Relaxed structures from a DFT study of gaseous InFCl2; name: dichlorofluoroindium

They can include metastable forms and fragments. An ion may have rearranged or come apart. Learned potentials proposed many of the starting structures.

The neutral form of InFCl2 (2 Cl, 1 F and 1 In atoms, singlet), relaxed in ωB97X-D3(BJ):
4
pbc="F F F"
In 0.011 -0.03 -0.036
F 0.525 -1.207 -1.474
Cl 0.01 2.209 -0.45
Cl -0.546 -0.972 1.96

The cation of InFCl2 (2 Cl, 1 F and 1 In atoms, charge +1, doublet), relaxed in ωB97X-D3(BJ):
4
pbc="F F F"
In 0.125 -0.299 -0.363
F 0.603 -1.436 -1.767
Cl -0.184 1.94 0.252
Cl -0.544 -0.205 1.879

The anion of InFCl2 (2 Cl, 1 F and 1 In atoms, charge -1, doublet), relaxed in ωB97X-D3(BJ):
4
pbc="F F F"
In 0.643 -0.037 0.099
F 0.304 -1.19 -1.518
Cl -0.205 2.175 -0.462
Cl -0.743 -0.947 1.881
